Relaxed point defects in Rb2HgO2 (I4/mmm)

Each is one defect in a periodic cell, named by the atoms that it adds and removes. Nearby atoms may have rearranged, and its site needn't be the most stable one. Unless it was free, the lattice is the bulk crystal's, which may come from another functional.

One interstitial H atom (HHg10O20Rb20, charge +1), loosely relaxed in r2SCAN:
51
Lattice="2.0673 -6.2019 7.1245 2.0673 -6.2019 -7.1245 12.4037 4.1346 0" pbc="T T T"
H 14.46 -3.694 -5.22
O 14.466 -2.646 -5.212
O 10.29 -1.941 -5.179
O 6.272 -6.145 -5.14
Rb 4.175 -4.181 -4.76
Rb 8.26 -4.096 -4.748
Rb 11.964 -4.122 -4.62
Rb 14.454 -6.083 -2.458
Rb 2.16 -2.092 -2.371
Rb 6.262 -6.175 -2.319
Rb 10.282 -6.224 -2.309
Rb 6.212 -2.071 -2.344
Rb 14.458 -2.114 -2.321
Rb 10.304 -2.003 -2.311
O 8.263 -8.287 -1.962
O 4.13 -4.171 -2.002
O 8.288 -4.104 -1.968
O 8.249 0.027 -1.968
O 4.179 -8.262 -1.939
O 12.357 -4.124 -1.931
O 12.423 -0.025 -1.945
Hg 12.385 3.954 -0.082
Hg 4.162 -8.329 0.034
Hg 8.252 -8.299 0.018
Hg 12.402 -8.175 -0.038
Hg 4.167 -4.206 -0.022
Hg 8.292 -4.107 0.012
Hg 12.381 -4.101 0.043
Hg 4.183 0.017 0.004
Hg 8.215 -0.014 0.01
Hg 12.403 0.387 -0.016
O 12.38 0.921 1.904
O 4.122 -8.381 2.016
O 8.233 -8.314 2
O 4.195 -4.251 1.961
O 8.308 -4.098 1.995
O 12.423 -4.049 2.024
O 8.197 -0.067 1.992
Rb 2.14 -6.237 2.348
Rb 10.312 -2.023 2.341
Rb 6.258 -6.225 2.365
Rb 10.285 -6.188 2.369
Rb 14.407 -6.179 2.396
Rb 6.222 -2.1 2.376
Rb 2.485 -2.099 2.494
Rb 4.202 -4.163 4.787
Rb 8.272 -4.121 4.778
Rb 12.313 -4.111 4.752
O 6.216 -6.214 5.15
O 2.048 -6.116 5.115
O 10.369 -2.004 5.106

One interstitial H atom (HHg10O20Rb20, atomic moments summing to 0.7 μB), loosely relaxed in r2SCAN:
51
Lattice="2.0673 -6.2019 7.1245 2.0673 -6.2019 -7.1245 12.4037 4.1346 0" pbc="T T T"
H 14.524 -3.437 -5.322
O 10.285 -2 -5.156
O 6.268 -6.194 -5.114
O 14.565 -2.495 -5.054
Rb 4.092 -4.239 -4.763
Rb 8.255 -4.114 -4.735
Rb 12.133 -4.129 -4.683
Rb 14.447 -6.084 -2.452
Rb 6.194 -2.088 -2.357
Rb 6.233 -6.207 -2.317
Rb 10.293 -6.22 -2.328
Rb 2.069 -2.043 -2.311
Rb 10.309 -2.023 -2.343
Rb 14.472 -2.119 -2.247
O 8.278 -8.29 -1.957
O 4.137 -4.162 -2.001
O 8.272 -4.122 -1.956
O 8.259 0.009 -1.965
O 12.405 -0.042 -1.992
O 4.199 -8.272 -1.931
O 12.327 -4.13 -1.949
Hg 16.276 -7.786 -0.129
Hg 8.252 -8.312 0.023
Hg 12.401 -8.196 -0.017
Hg 4.198 -4.179 -0.023
Hg 8.292 -4.114 0.025
Hg 12.341 -4.126 0.028
Hg 4.204 0.002 0.029
Hg 8.23 -0.011 0.012
Hg 12.397 0.168 -0.027
Hg 4.17 -8.332 0.053
O 12.392 0.423 1.933
O 4.131 -8.318 2.043
O 8.227 -8.329 2.003
O 4.247 -4.211 1.957
O 8.318 -4.106 2.005
O 12.373 -4.092 2.008
O 8.213 -0.033 1.995
Rb 2.078 -6.183 2.236
Rb 6.228 -6.251 2.389
Rb 10.303 -6.196 2.386
Rb 14.417 -6.158 2.397
Rb 6.237 -2.101 2.393
Rb 10.364 -1.998 2.361
Rb 2.382 -2.155 2.471
Rb 4.18 -4.199 4.779
Rb 8.3 -4.115 4.779
Rb 12.402 -4.081 4.786
O 2.092 -6.235 4.945
O 10.347 -2.007 5.124
O 6.267 -6.203 5.174
